Relaxed crystal structures

Ca7ZnMn8Te8O48 (P312), relaxed in r2SCAN+U:
{"group": "P312", "cell": {"a": 10.092, "c": 9.956}, "sites": [["Ca", "1a", 0, 0, 0], ["Ca", "3j", 0.4989, 0.5011, 0], ["Ca", "3k", 0.5006, 0.4994, 0.5], ["Zn", "1b", 0, 0, 0.5], ["Mn", "2h", "1/3", "2/3", 0.2523], ["Mn", "6l", 0.3322, 0.1651, 0.2542], ["Te", "2i", "2/3", "1/3", 0.2514], ["Te", "6l", 0.1657, 0.3314, 0.2551], ["O", "6l", 0.1795, 0.0019, 0.6373], ["O", "6l", 0.1864, 0.5008, 0.6405], ["O", "6l", 0.1865, 0.0014, 0.1465], ["O", "6l", 0.1871, 0.5004, 0.147], ["O", "6l", 0.3144, 0.0021, 0.8506], ["O", "6l", 0.3168, 0.002, 0.3587], ["O", "6l", 0.4974, 0.1847, 0.1458], ["O", "6l", 0.4983, 0.186, 0.6415]]}

Ca7BeMn8Te8O48 (P3), relaxed in r2SCAN+U:
{"group": "P3", "cell": {"a": 10.085, "c": 10.12}, "sites": [["Be", "1a", 0, 0, 0.1359], ["Ca", "1a", 0, 0, 0.5109], ["Ca", "3d", 0.4972, -0.0009, -0.0061], ["Ca", "3d", 0.5004, 0.0011, 0.5061], ["Mn", "1c", "2/3", "1/3", 0.2472], ["Mn", "1c", "2/3", "1/3", 0.7497], ["Mn", "3d", 0.1641, 0.3335, 0.2524], ["Mn", "3d", 0.1652, 0.3324, 0.7521], ["Te", "1b", "1/3", "2/3", 0.2455], ["Te", "1b", "1/3", "2/3", 0.7467], ["Te", "3d", 0.3337, 0.1647, 0.252], ["Te", "3d", 0.3315, 0.165, 0.7536], ["O", "3d", 0.0016, 0.1917, 0.3614], ["O", "3d", 0.5047, 0.1876, 0.3536], ["O", "3d", 0.0012, 0.6859, 0.3511], ["O", "3d", 0.5007, 0.6871, 0.3533], ["O", "3d", 0.0037, 0.193, 0.8579], ["O", "3d", 0.5033, 0.1875, 0.8557], ["O", "3d", 0.0017, 0.6846, 0.8558], ["O", "3d", 0.4998, 0.6859, 0.854], ["O", "3d", 0.841, 0.9998, 0.1556], ["O", "3d", 0.3159, 0.9977, 0.1487], ["O", "3d", 0.8155, 0.5038, 0.1427], ["O", "3d", 0.3108, 0.4952, 0.1434], ["O", "3d", 0.814, 0.9985, 0.6471], ["O", "3d", 0.3133, 0.9986, 0.6449], ["O", "3d", 0.8128, 0.5003, 0.6457], ["O", "3d", 0.3134, 0.4982, 0.6432]]}

Ca7BeMn8Te8O48 (P1), relaxed in r2SCAN+U:
{"group": "P1", "cell": {"a": 10.093, "b": 10.154, "c": 9.978, "alpha": 89.24, "beta": 90.41, "gamma": 120.26}, "sites": [["Be", "1a", 0.002, 0.1504, 0.0491], ["Ca", "1a", 0.4921, -0.0024, -0.0012], ["Ca", "1a", 0.0007, 0.5108, 0.9992], ["Ca", "1a", 0.5071, 0.5069, -0.0019], ["Ca", "1a", -0.0006, 0.0048, 0.5043], ["Ca", "1a", 0.5019, 0.0039, 0.503], ["Ca", "1a", -0.001, 0.4942, 0.5068], ["Ca", "1a", 0.4986, 0.498, 0.5025], ["Mn", "1a", 0.1686, 0.3421, 0.2523], ["Mn", "1a", 0.6577, 0.333, 0.2485], ["Mn", "1a", 0.1643, 0.8312, 0.2483], ["Mn", "1a", 0.6761, 0.837, 0.2443], ["Mn", "1a", 0.1708, 0.3327, 0.764], ["Mn", "1a", 0.6693, 0.3337, 0.7516], ["Mn", "1a", 0.1673, 0.8353, 0.7496], ["Mn", "1a", 0.6666, 0.8301, 0.7531], ["Te", "1a", 0.3216, 0.162, 0.243], ["Te", "1a", 0.8292, 0.1714, 0.2531], ["Te", "1a", 0.341, 0.6747, 0.2496], ["Te", "1a", 0.8359, 0.6667, 0.2483], ["Te", "1a", 0.3336, 0.164, 0.7541], ["Te", "1a", 0.8321, 0.1624, 0.7649], ["Te", "1a", 0.3315, 0.6659, 0.7497], ["Te", "1a", 0.8333, 0.6684, 0.7506], ["O", "1a", 0.0005, 0.2009, 0.361], ["O", "1a", 0.4913, 0.1853, 0.3528], ["O", "1a", 0.0018, 0.6808, 0.3566], ["O", "1a", 0.5127, 0.6926, 0.3521], ["O", "1a", 0.3071, 0.3106, 0.3516], ["O", "1a", 0.8092, 0.3184, 0.355], ["O", "1a", 0.321, 0.8203, 0.3542], ["O", "1a", 0.8206, 0.8188, 0.3516], ["O", "1a", 0.1915, 0.5051, 0.3574], ["O", "1a", 0.6801, 0.4985, 0.3528], ["O", "1a", 0.1748, 0.9958, 0.3503], ["O", "1a", 0.6885, 0.9977, 0.3538], ["O", "1a", 0.0009, 0.1849, 0.8865], ["O", "1a", 0.5053, 0.1859, 0.8571], ["O", "1a", 0.0022, 0.6852, 0.8531], ["O", "1a", 0.4991, 0.6834, 0.8555], ["O", "1a", 0.3204, 0.3148, 0.8618], ["O", "1a", 0.8133, 0.313, 0.8641], ["O", "1a", 0.3131, 0.8124, 0.8551], ["O", "1a", 0.805, 0.8059, 0.8584], ["O", "1a", 0.1879, 0.4986, 0.863], ["O", "1a", 0.6859, 0.4957, 0.8558], ["O", "1a", 0.1906, 0.9939, 0.858], ["O", "1a", 0.6784, 0.9916, 0.8622], ["O", "1a", 0.3178, 0.5044, 0.1464], ["O", "1a", 0.8067, 0.496, 0.1425], ["O", "1a", 0.3085, 0.9993, 0.1409], ["O", "1a", 0.8375, 0.0244, 0.1371], ["O", "1a", 0.1663, 0.1903, 0.1384], ["O", "1a", 0.6789, 0.1863, 0.146], ["O", "1a", 0.1903, 0.6903, 0.1434], ["O", "1a", 0.6883, 0.6909, 0.1428], ["O", "1a", 0.0007, 0.3097, 0.1333], ["O", "1a", 0.4914, 0.3135, 0.1401], ["O", "1a", 0.0037, 0.8073, 0.1409], ["O", "1a", 0.5094, 0.8205, 0.1407], ["O", "1a", 0.3088, 0.4929, 0.6497], ["O", "1a", 0.8141, 0.5007, 0.6446], ["O", "1a", 0.314, 1.0009, 0.6417], ["O", "1a", 0.8198, 1.0022, 0.6556], ["O", "1a", 0.1827, 0.1872, 0.6537], ["O", "1a", 0.6911, 0.1875, 0.6496], ["O", "1a", 0.1828, 0.6839, 0.6434], ["O", "1a", 0.6841, 0.6878, 0.6419], ["O", "1a", 0.0026, 0.3106, 0.6622], ["O", "1a", 0.5019, 0.3137, 0.6456], ["O", "1a", 0.0015, 0.8182, 0.6437], ["O", "1a", 0.4997, 0.8127, 0.6424]]}

Ca7BeMn8Te8O48 (P3), relaxed in HSE06:
{"group": "P3", "cell": {"a": 10.046, "c": 10.194}, "sites": [["Be", "1a", 0, 0, 0.14], ["Ca", "1a", 0, 0, 0.5116], ["Ca", "3d", 0.4973, -0.0007, -0.0068], ["Ca", "3d", 0.5003, 0.001, 0.5066], ["Mn", "1c", "2/3", "1/3", 0.2476], ["Mn", "1c", "2/3", "1/3", 0.7496], ["Mn", "3d", 0.1641, 0.3337, 0.2529], ["Mn", "3d", 0.1651, 0.3324, 0.7517], ["Te", "1b", "1/3", "2/3", 0.2455], ["Te", "1b", "1/3", "2/3", 0.7465], ["Te", "3d", 0.3338, 0.1647, 0.2524], ["Te", "3d", 0.3316, 0.1652, 0.7531], ["O", "3d", 0.002, 0.1926, 0.3601], ["O", "3d", 0.5051, 0.1881, 0.3522], ["O", "3d", 0.0013, 0.6864, 0.3498], ["O", "3d", 0.5009, 0.6877, 0.3518], ["O", "3d", 0.0041, 0.1942, 0.8553], ["O", "3d", 0.5034, 0.188, 0.8538], ["O", "3d", 0.0019, 0.685, 0.8536], ["O", "3d", 0.5, 0.6863, 0.8522], ["O", "3d", 0.8409, 1, 0.158], ["O", "3d", 0.3152, 0.9973, 0.1505], ["O", "3d", 0.815, 0.5036, 0.1446], ["O", "3d", 0.3103, 0.4949, 0.1452], ["O", "3d", 0.8136, 0.9984, 0.6483], ["O", "3d", 0.313, 0.9986, 0.646], ["O", "3d", 0.8123, 0.4999, 0.647], ["O", "3d", 0.313, 0.4982, 0.6445]]}

LiCa7Mn8Te8O48 (P312), relaxed in r2SCAN+U:
{"group": "P312", "cell": {"a": 10.095, "c": 10.06}, "sites": [["Li", "1a", 0, 0, 0], ["Ca", "1b", 0, 0, 0.5], ["Ca", "3j", 0.5009, 0.4991, 0], ["Ca", "3k", 0.4995, 0.5005, 0.5], ["Mn", "2h", "1/3", "2/3", 0.2491], ["Mn", "6l", 0.3321, 0.166, 0.2482], ["Te", "2i", "2/3", "1/3", 0.2511], ["Te", "6l", 0.1653, 0.3321, 0.2472], ["O", "6l", 0.1861, 0.0013, 0.646], ["O", "6l", 0.1864, 0.5019, 0.1433], ["O", "6l", 0.1868, 0.003, 0.1426], ["O", "6l", 0.1874, 0.5008, 0.646], ["O", "6l", 0.3148, 0.0018, 0.3543], ["O", "6l", 0.3165, 0.0016, 0.8555], ["O", "6l", 0.4979, 0.1847, 0.6446], ["O", "6l", 0.4987, 0.1859, 0.1444]]}

Ca7Mn8SbTe8O48 (P1), relaxed in r2SCAN+U:
{"group": "P1", "cell": {"a": 10.125, "b": 10.167, "c": 10.071, "alpha": 89.73, "beta": 90.03, "gamma": 120.09}, "sites": [["Sb", "1a", 0.0112, 0.0009, 0.013], ["Ca", "1a", 0.5018, -0.0032, 1.0001], ["Ca", "1a", 0.0013, 0.5003, 1.0013], ["Ca", "1a", 0.4987, 0.5036, 1.0019], ["Ca", "1a", 0.0024, 0.0021, 0.4995], ["Ca", "1a", 0.5002, 0.0028, 0.5008], ["Ca", "1a", 0.0004, 0.5005, 0.4996], ["Ca", "1a", 0.493, 0.4945, 0.4971], ["Mn", "1a", 0.1614, 0.3346, 0.2513], ["Mn", "1a", 0.6666, 0.3343, 0.2489], ["Mn", "1a", 0.1721, 0.8349, 0.2501], ["Mn", "1a", 0.6675, 0.8339, 0.2507], ["Mn", "1a", 0.1679, 0.3348, 0.7514], ["Mn", "1a", 0.6664, 0.3313, 0.7507], ["Mn", "1a", 0.1631, 0.8311, 0.7523], ["Mn", "1a", 0.6655, 0.832, 0.7487], ["Te", "1a", 0.3348, 0.1639, 0.2463], ["Te", "1a", 0.8314, 0.168, 0.2506], ["Te", "1a", 0.3342, 0.6674, 0.2548], ["Te", "1a", 0.8327, 0.6668, 0.2507], ["Te", "1a", 0.3336, 0.1676, 0.752], ["Te", "1a", 0.8335, 0.1653, 0.7512], ["Te", "1a", 0.3322, 0.6674, 0.7497], ["Te", "1a", 0.8291, 0.663, 0.7487], ["O", "1a", -0.0043, 0.1835, 0.3561], ["O", "1a", 0.5031, 0.187, 0.3533], ["O", "1a", 0.0022, 0.6885, 0.3526], ["O", "1a", 0.5065, 0.6897, 0.3569], ["O", "1a", 0.3116, 0.3063, 0.3494], ["O", "1a", 0.8113, 0.3153, 0.3554], ["O", "1a", 0.3193, 0.8236, 0.3537], ["O", "1a", 0.8173, 0.8168, 0.3541], ["O", "1a", 0.1949, 0.5176, 0.3706], ["O", "1a", 0.6841, 0.4986, 0.3547], ["O", "1a", 0.1859, 0.9978, 0.3524], ["O", "1a", 0.6831, 0.9978, 0.3537], ["O", "1a", 0.0039, 0.1886, 0.8583], ["O", "1a", 0.5005, 0.184, 0.8559], ["O", "1a", -0.0025, 0.6845, 0.8559], ["O", "1a", 0.4999, 0.6874, 0.8548], ["O", "1a", 0.3151, 0.3159, 0.8561], ["O", "1a", 0.8127, 0.3125, 0.8561], ["O", "1a", 0.3103, 0.8127, 0.8564], ["O", "1a", 0.8061, 0.8073, 0.8548], ["O", "1a", 0.185, 0.4985, 0.8554], ["O", "1a", 0.6818, 0.4945, 0.8546], ["O", "1a", 0.1834, 0.998, 0.8613], ["O", "1a", 0.6852, 0.9964, 0.8552], ["O", "1a", 0.3138, 0.5032, 0.147], ["O", "1a", 0.8148, 0.5023, 0.1441], ["O", "1a", 0.32, 0.9962, 0.1452], ["O", "1a", 0.8167, 1.0007, 0.1444], ["O", "1a", 0.1834, 0.165, 0.1266], ["O", "1a", 0.6827, 0.1867, 0.145], ["O", "1a", 0.1871, 0.6884, 0.147], ["O", "1a", 0.6872, 0.6889, 0.1447], ["O", "1a", 0.9946, 0.3148, 0.1434], ["O", "1a", 0.5016, 0.3148, 0.1418], ["O", "1a", 0.0047, 0.8202, 0.1415], ["O", "1a", 0.5034, 0.8151, 0.1468], ["O", "1a", 0.3134, 0.4999, 0.6459], ["O", "1a", 0.8123, 0.497, 0.6449], ["O", "1a", 0.3097, 0.9984, 0.6485], ["O", "1a", 0.8153, 0.9989, 0.646], ["O", "1a", 0.1854, 0.1873, 0.6472], ["O", "1a", 0.686, 0.186, 0.6457], ["O", "1a", 0.1827, 0.688, 0.6464], ["O", "1a", 0.6819, 0.6845, 0.6428], ["O", "1a", 0.0021, 0.3144, 0.6466], ["O", "1a", 0.501, 0.3127, 0.6447], ["O", "1a", -0.0008, 0.8142, 0.6463], ["O", "1a", 0.4998, 0.8162, 0.6446]]}

Ca7Mn8AsTe8O48 (P1), relaxed in r2SCAN+U:
{"group": "P1", "cell": {"a": 10.147, "b": 10.167, "c": 10.005, "alpha": 89.82, "beta": 89.8, "gamma": 120.15}, "sites": [["As", "1a", 0.0393, -0.0037, 0.0196], ["Ca", "1a", 0.5076, -0.0039, 0.9996], ["Ca", "1a", 0.0016, 0.4975, 1.0006], ["Ca", "1a", 0.5009, 0.507, 1.0014], ["Ca", "1a", 0.0042, 0.0025, 0.5007], ["Ca", "1a", 0.4986, 0.0032, 0.5039], ["Ca", "1a", -0.0002, 0.5021, 0.4996], ["Ca", "1a", 0.4934, 0.4932, 0.4978], ["Mn", "1a", 0.1583, 0.331, 0.2492], ["Mn", "1a", 0.6704, 0.3384, 0.2486], ["Mn", "1a", 0.1775, 0.8357, 0.2491], ["Mn", "1a", 0.6674, 0.8366, 0.2498], ["Mn", "1a", 0.1659, 0.3348, 0.7522], ["Mn", "1a", 0.6656, 0.3301, 0.7516], ["Mn", "1a", 0.1602, 0.8274, 0.7577], ["Mn", "1a", 0.6671, 0.8325, 0.7486], ["Te", "1a", 0.3401, 0.1633, 0.2469], ["Te", "1a", 0.8296, 0.1662, 0.2493], ["Te", "1a", 0.3341, 0.6638, 0.2558], ["Te", "1a", 0.834, 0.6715, 0.2473], ["Te", "1a", 0.3327, 0.1688, 0.7581], ["Te", "1a", 0.8352, 0.1657, 0.7512], ["Te", "1a", 0.3333, 0.668, 0.7499], ["Te", "1a", 0.8271, 0.6625, 0.75], ["O", "1a", -0.0062, 0.1801, 0.3545], ["O", "1a", 0.5073, 0.1921, 0.3563], ["O", "1a", 0.0033, 0.6925, 0.3477], ["O", "1a", 0.5057, 0.6864, 0.3571], ["O", "1a", 0.3081, 0.3027, 0.3453], ["O", "1a", 0.8133, 0.3177, 0.3542], ["O", "1a", 0.3177, 0.8195, 0.3565], ["O", "1a", 0.8216, 0.8225, 0.3508], ["O", "1a", 0.1923, 0.5133, 0.3706], ["O", "1a", 0.6879, 0.5039, 0.3538], ["O", "1a", 0.1907, 0.9979, 0.3533], ["O", "1a", 0.6795, 0.9979, 0.3556], ["O", "1a", 0.0039, 0.1917, 0.8577], ["O", "1a", 0.4991, 0.1835, 0.8602], ["O", "1a", -0.0059, 0.6803, 0.8581], ["O", "1a", 0.5001, 0.6882, 0.8555], ["O", "1a", 0.3141, 0.3177, 0.8597], ["O", "1a", 0.8114, 0.3121, 0.8565], ["O", "1a", 0.3088, 0.8108, 0.8598], ["O", "1a", 0.805, 0.8065, 0.8553], ["O", "1a", 0.1847, 0.4993, 0.8555], ["O", "1a", 0.6795, 0.493, 0.8554], ["O", "1a", 0.1806, 0.9959, 0.8761], ["O", "1a", 0.6853, 0.9964, 0.8539], ["O", "1a", 0.3122, 0.4997, 0.1456], ["O", "1a", 0.8174, 0.5071, 0.141], ["O", "1a", 0.3303, 0.9968, 0.1477], ["O", "1a", 0.8082, 0.9998, 0.1428], ["O", "1a", 0.181, 0.1488, 0.1192], ["O", "1a", 0.6836, 0.1905, 0.1444], ["O", "1a", 0.1888, 0.6874, 0.147], ["O", "1a", 0.6894, 0.6922, 0.142], ["O", "1a", 0.9944, 0.3144, 0.1431], ["O", "1a", 0.5028, 0.3166, 0.1413], ["O", "1a", 0.0167, 0.8312, 0.1334], ["O", "1a", 0.5016, 0.8124, 0.1467], ["O", "1a", 0.3142, 0.5009, 0.6452], ["O", "1a", 0.8108, 0.4963, 0.6449], ["O", "1a", 0.3065, 0.9977, 0.6571], ["O", "1a", 0.8163, 0.9991, 0.6445], ["O", "1a", 0.1845, 0.1848, 0.651], ["O", "1a", 0.6865, 0.1858, 0.6458], ["O", "1a", 0.1829, 0.6898, 0.6479], ["O", "1a", 0.682, 0.6841, 0.6412], ["O", "1a", 0.0031, 0.3158, 0.6443], ["O", "1a", 0.4986, 0.3101, 0.6466], ["O", "1a", 0.0001, 0.8136, 0.6488], ["O", "1a", 0.5001, 0.8175, 0.6444]]}

Ca7BeMn8Te8O48 (P1), relaxed in r2SCAN+U:
{"group": "P1", "cell": {"a": 11.281, "b": 10.096, "c": 10.124, "alpha": 59.89, "beta": 63.34, "gamma": 76.99}, "sites": [["Be", "1a", 0.0001, 0.0005, 0.1376], ["Ca", "1a", 0.0002, 0, 0.5078], ["Ca", "1a", 0.4981, -0.0008, 0.251], ["Ca", "1a", 0.4996, 0.0001, 0.75], ["Ca", "1a", 0.7507, 0.5007, 0.3742], ["Ca", "1a", 0.751, 0.4993, 0.8748], ["Ca", "1a", 0.2512, 0.4981, 0.1247], ["Ca", "1a", 0.2494, 0.5016, 0.6239], ["Mn", "1a", -0.0022, 0.3335, 0.0875], ["Mn", "1a", -0.0011, 0.3333, 0.5854], ["Mn", "1a", 0.499, 0.3314, 0.3327], ["Mn", "1a", 0.5005, 0.3336, 0.8314], ["Mn", "1a", 0.7516, 0.8311, 0.4611], ["Mn", "1a", 0.7508, 0.8314, 0.961], ["Mn", "1a", 0.2511, 0.8359, 0.2091], ["Mn", "1a", 0.25, 0.835, 0.7085], ["Te", "1a", 0.2514, 0.1647, 0.0442], ["Te", "1a", 0.2485, 0.1648, 0.5461], ["Te", "1a", 0.7511, 0.169, 0.2932], ["Te", "1a", 0.7514, 0.166, 0.7937], ["Te", "1a", -0.0019, 0.6669, 0.4197], ["Te", "1a", 0.0001, 0.6675, 0.9185], ["Te", "1a", 0.4992, 0.6652, 0.1639], ["Te", "1a", 0.4997, 0.6677, 0.663], ["O", "1a", 0.8411, 0.0004, 0.2349], ["O", "1a", 0.8146, 0.9973, 0.741], ["O", "1a", 0.3133, 0.9986, 0.4881], ["O", "1a", 0.3176, 0.9978, 0.9914], ["O", "1a", 0.5641, 0.4985, 0.6114], ["O", "1a", 0.5618, 0.4967, 0.1117], ["O", "1a", 0.0649, 0.5069, 0.3576], ["O", "1a", 0.0634, 0.4951, 0.8678], ["O", "1a", 0.0798, 0.159, 0.0359], ["O", "1a", 0.0912, 0.1885, 0.5059], ["O", "1a", 0.5969, 0.1821, 0.2542], ["O", "1a", 0.5924, 0.1862, 0.7565], ["O", "1a", 0.8399, 0.685, 0.3863], ["O", "1a", 0.8417, 0.684, 0.8825], ["O", "1a", 0.3376, 0.6888, 0.1309], ["O", "1a", 0.3435, 0.6882, 0.6257], ["O", "1a", 0.0796, 0.8422, 0.1948], ["O", "1a", 0.0942, 0.8135, 0.6915], ["O", "1a", 0.5983, 0.8167, 0.4365], ["O", "1a", 0.5925, 0.814, 0.9402], ["O", "1a", 0.8437, 0.3158, 0.5651], ["O", "1a", 0.8432, 0.3181, 0.0688], ["O", "1a", 0.3443, 0.3111, 0.3166], ["O", "1a", 0.339, 0.3118, 0.8176], ["O", "1a", 0.9066, 0.1896, 0.3137], ["O", "1a", 0.9078, 0.1934, 0.8055], ["O", "1a", 0.4101, 0.1864, 0.5559], ["O", "1a", 0.409, 0.1888, 0.0569], ["O", "1a", 0.6583, 0.6873, 0.6807], ["O", "1a", 0.6552, 0.6835, 0.1844], ["O", "1a", 0.1578, 0.6886, 0.4294], ["O", "1a", 0.1603, 0.6831, 0.9323], ["O", "1a", 0.904, 0.8118, 0.5032], ["O", "1a", 0.9016, 0.8085, 1.0021], ["O", "1a", 0.4082, 0.8156, 0.7412], ["O", "1a", 0.4044, 0.8118, 0.2463], ["O", "1a", 0.6539, 0.317, 0.8684], ["O", "1a", 0.6546, 0.3157, 0.3702], ["O", "1a", 0.1574, 0.3181, 0.6165], ["O", "1a", 0.156, 0.3136, 0.1176], ["O", "1a", 0.1907, 0.9985, 0.267], ["O", "1a", 0.1897, 0.9959, 0.7633], ["O", "1a", 0.6864, 0.9984, 0.51], ["O", "1a", 0.6835, 0.998, 0.0145], ["O", "1a", 0.9366, 0.4995, 0.6389], ["O", "1a", 0.938, 0.4952, 0.1402], ["O", "1a", 0.4333, 0.4966, 0.3855], ["O", "1a", 0.4355, 0.4996, 0.8844]]}

Ca7Mn8BTe8O48 (P1), relaxed in r2SCAN+U:
{"group": "P1", "cell": {"a": 11.251, "b": 10.159, "c": 10.107, "alpha": 60.03, "beta": 63.49, "gamma": 77.45}, "sites": [["B", "1a", 0.0051, -0.0099, 0.1551], ["Ca", "1a", -0.0009, 0.0006, 0.5103], ["Ca", "1a", 0.4972, -0.0023, 0.2525], ["Ca", "1a", 0.5028, -0.0001, 0.7473], ["Ca", "1a", 0.7489, 0.5011, 0.3745], ["Ca", "1a", 0.7513, 0.5014, 0.8767], ["Ca", "1a", 0.2472, 0.4954, 0.1253], ["Ca", "1a", 0.2468, 0.5012, 0.6293], ["Mn", "1a", 0.9956, 0.3425, 0.0867], ["Mn", "1a", -0.0007, 0.3302, 0.5884], ["Mn", "1a", 0.4998, 0.3305, 0.3327], ["Mn", "1a", 0.499, 0.3345, 0.8305], ["Mn", "1a", 0.7542, 0.8262, 0.4624], ["Mn", "1a", 0.7496, 0.8362, 0.9581], ["Mn", "1a", 0.255, 0.8329, 0.2111], ["Mn", "1a", 0.2504, 0.8379, 0.7079], ["Te", "1a", 0.2534, 0.1571, 0.0479], ["Te", "1a", 0.2494, 0.165, 0.5464], ["Te", "1a", 0.7534, 0.1724, 0.2901], ["Te", "1a", 0.7492, 0.1684, 0.7922], ["Te", "1a", 0.9962, 0.6599, 0.4301], ["Te", "1a", -0.0023, 0.6748, 0.924], ["Te", "1a", 0.5003, 0.6623, 0.164], ["Te", "1a", 0.4984, 0.6681, 0.6624], ["O", "1a", 0.8648, -0.0081, 0.2303], ["O", "1a", 0.8086, 1.002, 0.7373], ["O", "1a", 0.3135, 1.0016, 0.4865], ["O", "1a", 0.3245, 0.9917, 0.9947], ["O", "1a", 0.5602, 0.5, 0.611], ["O", "1a", 0.5626, 0.4956, 0.1116], ["O", "1a", 0.0667, 0.5076, 0.3604], ["O", "1a", 0.0622, 0.5065, 0.8679], ["O", "1a", 0.0781, 0.1229, 0.051], ["O", "1a", 0.091, 0.1891, 0.5066], ["O", "1a", 0.5975, 0.1784, 0.2559], ["O", "1a", 0.5908, 0.1908, 0.7524], ["O", "1a", 0.8398, 0.6787, 0.3932], ["O", "1a", 0.8403, 0.6894, 0.8835], ["O", "1a", 0.3361, 0.6854, 0.1349], ["O", "1a", 0.3422, 0.6912, 0.624], ["O", "1a", 0.0729, 0.8494, 0.1989], ["O", "1a", 0.0935, 0.8189, 0.6934], ["O", "1a", 0.6017, 0.8143, 0.4344], ["O", "1a", 0.59, 0.8122, 0.9405], ["O", "1a", 0.8443, 0.3175, 0.5645], ["O", "1a", 0.8397, 0.3159, 0.0663], ["O", "1a", 0.3443, 0.3117, 0.3167], ["O", "1a", 0.3352, 0.3049, 0.8203], ["O", "1a", 0.9059, 0.191, 0.3147], ["O", "1a", 0.9069, 0.1912, 0.8058], ["O", "1a", 0.4121, 0.1866, 0.555], ["O", "1a", 0.4122, 0.1866, 0.0552], ["O", "1a", 0.6583, 0.6875, 0.6804], ["O", "1a", 0.6554, 0.6863, 0.1831], ["O", "1a", 0.1574, 0.688, 0.4309], ["O", "1a", 0.1624, 0.6911, 0.9315], ["O", "1a", 0.9038, 0.8044, 0.5117], ["O", "1a", 0.901, 0.8271, -0.0102], ["O", "1a", 0.4119, 0.8169, 0.7377], ["O", "1a", 0.405, 0.8058, 0.2509], ["O", "1a", 0.6536, 0.3207, 0.8643], ["O", "1a", 0.6556, 0.314, 0.3706], ["O", "1a", 0.1583, 0.3159, 0.6191], ["O", "1a", 0.1602, 0.3035, 0.1179], ["O", "1a", 0.1957, 0.9924, 0.2711], ["O", "1a", 0.1933, 0.9972, 0.7631], ["O", "1a", 0.6913, 0.9966, 0.5017], ["O", "1a", 0.6795, 1.002, 0.0125], ["O", "1a", 0.9373, 0.4937, 0.6465], ["O", "1a", 0.9361, 0.5193, 0.1456], ["O", "1a", 0.4349, 0.4942, 0.386], ["O", "1a", 0.4334, 0.4999, 0.8838]]}

Ca7BeMn8Te8O48 (P1), relaxed in r2SCAN+U:
{"group": "P1", "cell": {"a": 11.215, "b": 10.139, "c": 9.98, "alpha": 59.88, "beta": 64.07, "gamma": 77.71}, "sites": [["Be", "1a", 0.9267, 0.1498, 0.0105], ["Ca", "1a", -0.002, 0.003, 0.5031], ["Ca", "1a", 0.4911, 0.0014, 0.2533], ["Ca", "1a", 0.5008, -0.0014, 0.7519], ["Ca", "1a", 0.7524, 0.4955, 0.3803], ["Ca", "1a", 0.7466, 0.5098, 0.8724], ["Ca", "1a", 0.2494, 0.4986, 0.1266], ["Ca", "1a", 0.2496, 0.5066, 0.6234], ["Mn", "1a", 0.9986, 0.3397, 0.082], ["Mn", "1a", 0.0017, 0.3333, 0.5975], ["Mn", "1a", 0.4968, 0.3357, 0.3336], ["Mn", "1a", 0.497, 0.332, 0.8366], ["Mn", "1a", 0.7551, 0.8345, 0.4467], ["Mn", "1a", 0.752, 0.8314, 0.9651], ["Mn", "1a", 0.2479, 0.8317, 0.2051], ["Mn", "1a", 0.2519, 0.8361, 0.7085], ["Te", "1a", 0.243, 0.1631, 0.0372], ["Te", "1a", 0.2486, 0.164, 0.5514], ["Te", "1a", 0.7455, 0.1689, 0.2954], ["Te", "1a", 0.7476, 0.1631, 0.8101], ["Te", "1a", 0.0018, 0.6671, 0.4149], ["Te", "1a", 0.0003, 0.6724, 0.9186], ["Te", "1a", 0.4995, 0.6681, 0.1666], ["Te", "1a", 0.5013, 0.6681, 0.6607], ["O", "1a", 0.8251, 0.0216, 0.212], ["O", "1a", 0.8174, 1.0035, 0.7469], ["O", "1a", 0.3108, 1.0027, 0.4875], ["O", "1a", 0.3115, 0.9997, 0.9831], ["O", "1a", 0.5643, 0.4977, 0.6132], ["O", "1a", 0.5611, 0.5008, 0.1122], ["O", "1a", 0.0615, 0.4913, 0.3743], ["O", "1a", 0.0618, 0.5043, 0.8636], ["O", "1a", 0.0735, 0.1902, 0.0036], ["O", "1a", 0.0856, 0.1855, 0.5217], ["O", "1a", 0.5883, 0.1884, 0.2568], ["O", "1a", 0.5924, 0.1855, 0.7622], ["O", "1a", 0.8415, 0.6844, 0.3808], ["O", "1a", 0.8417, 0.6911, 0.8791], ["O", "1a", 0.3412, 0.6869, 0.1283], ["O", "1a", 0.3435, 0.6914, 0.6232], ["O", "1a", 0.0971, 0.8063, 0.1873], ["O", "1a", 0.0941, 0.8197, 0.6902], ["O", "1a", 0.5975, 0.8165, 0.4308], ["O", "1a", 0.5953, 0.8153, 0.9396], ["O", "1a", 0.8433, 0.3129, 0.5858], ["O", "1a", 0.8472, 0.3066, 0.0551], ["O", "1a", 0.3394, 0.3146, 0.3206], ["O", "1a", 0.3394, 0.3147, 0.8128], ["O", "1a", 0.9034, 0.1943, 0.31], ["O", "1a", 0.9052, 0.187, 0.8408], ["O", "1a", 0.4115, 0.1873, 0.5587], ["O", "1a", 0.3997, 0.186, 0.0596], ["O", "1a", 0.664, 0.6906, 0.6715], ["O", "1a", 0.6585, 0.6807, 0.1877], ["O", "1a", 0.1599, 0.6879, 0.4331], ["O", "1a", 0.1627, 0.6827, 0.9327], ["O", "1a", 0.9085, 0.8186, 0.4871], ["O", "1a", 0.9037, 0.8097, 0.0053], ["O", "1a", 0.4128, 0.815, 0.7395], ["O", "1a", 0.4063, 0.8154, 0.2429], ["O", "1a", 0.6502, 0.3121, 0.8836], ["O", "1a", 0.657, 0.319, 0.3664], ["O", "1a", 0.16, 0.3147, 0.6269], ["O", "1a", 0.1538, 0.3109, 0.117], ["O", "1a", 0.1783, 0.9974, 0.2598], ["O", "1a", 0.194, 0.9928, 0.7684], ["O", "1a", 0.6882, 0.9951, 0.5097], ["O", "1a", 0.6813, 0.9925, 0.0274], ["O", "1a", 0.9386, 0.5023, 0.643], ["O", "1a", 0.9356, 0.4977, 0.1404], ["O", "1a", 0.4342, 0.498, 0.3893], ["O", "1a", 0.4367, 0.4999, 0.8859]]}
